Relaxed crystal structures

Gd6CoBi2 (P-62m), relaxed in r2SCAN:
{"group": "P-62m", "cell": {"a": 8.458, "c": 4.152}, "sites": [["Gd", "3f", 0.4052, 0, 0], ["Gd", "3g", 0.7641, 0, 0.5], ["Co", "1a", 0, 0, 0], ["Bi", "2d", "1/3", "2/3", 0.5]]}

CoHf3Te6 (R-3), relaxed in r2SCAN:
{"group": "R-3", "cell": {"a": 6.896, "c": 19.732}, "sites": [["Co", "3a", 0, 0, 0], ["Hf", "3b", 0, 0, 0.5], ["Hf", "6c", 0, 0, 0.1639], ["Te", "18f", 0.3373, 0.0009, 0.0778]]}

Hf4CoZn3 (Im-3m), relaxed in r2SCAN:
{"group": "Im-3m", "cell": {"a": 6.516}, "sites": [["Co", "2a", 0, 0, 0], ["Zn", "6b", 0, 0.5, 0.5], ["Hf", "8c", 0.25, 0.25, 0.25]]}

Hf4Re3Co (Im-3m), relaxed in r2SCAN:
{"group": "Im-3m", "cell": {"a": 6.485}, "sites": [["Co", "2a", 0, 0, 0], ["Re", "6b", 0, 0.5, 0.5], ["Hf", "8c", 0.25, 0.25, 0.25]]}

Hf2CoAl3 (R-3m), relaxed in r2SCAN:
{"group": "R-3m", "cell": {"a": 5.191, "c": 12.483}, "sites": [["Co", "3a", 0, 0, 0], ["Al", "9d", 0.5, 0, 0.5], ["Hf", "6c", 0, 0, 0.373]]}

La6CoBi2 (P4/mnc), relaxed in r2SCAN:
{"group": "P4/mnc", "cell": {"a": 7.172, "c": 11.08}, "sites": [["La", "4e", 0, 0, 0.2195], ["La", "8h", 0.2374, 0.3075, 0], ["Co", "2a", 0, 0, 0], ["Bi", "4d", 0, 0.5, 0.25]]}

Y6CoBi2 (P21/c), relaxed in r2SCAN:
{"group": "P2_1/n", "cell": {"a": 6.44, "b": 8.025, "c": 10.182, "beta": 88.19}, "sites": [["Co", "2a", 0, 0, 0], ["Bi", "4e", 0.4095, 0.1105, 0.2488], ["Y", "4e", 0.6196, 0.4746, 0.2583], ["Y", "4e", 0.1383, 0.3134, 0.042], ["Y", "4e", 0.6458, 0.1826, 0.958]]}

La6CoBi2 (P21/c), relaxed in r2SCAN:
{"group": "P2_1/n", "cell": {"a": 6.691, "b": 8.597, "c": 10.7, "beta": 86.53}, "sites": [["Co", "2a", 0, 0, 0], ["Bi", "4e", 0.4166, 0.1097, 0.2496], ["La", "4e", 0.5997, 0.4806, 0.2717], ["La", "4e", 0.1483, 0.3194, 0.0387], ["La", "4e", 0.6457, 0.1824, 0.9591]]}

Ce6CoBi2 (P21/c), relaxed in r2SCAN:
{"group": "P2_1/n", "cell": {"a": 6.578, "b": 8.423, "c": 10.523, "beta": 86.27}, "sites": [["Co", "2a", 0, 0, 0], ["Bi", "4e", 0.4203, 0.1103, 0.249], ["Ce", "4e", 0.593, 0.486, 0.2744], ["Ce", "4e", 0.1518, 0.3219, 0.0348], ["Ce", "4e", 0.6402, 0.1854, 0.9587]]}

La6CoBi2 (P21/c), relaxed in r2SCAN:
{"group": "P2_1/c", "cell": {"a": 6.671, "b": 8.636, "c": 12.211, "beta": 119.05}, "sites": [["La", "4e", 0.1263, 0.0189, 0.2275], ["La", "4e", 0.1833, 0.6806, 0.0396], ["La", "4e", 0.401, 0.18, 0.0413], ["Co", "2a", 0, 0, 0], ["Bi", "4e", 0.3365, 0.1123, 0.7496]]}
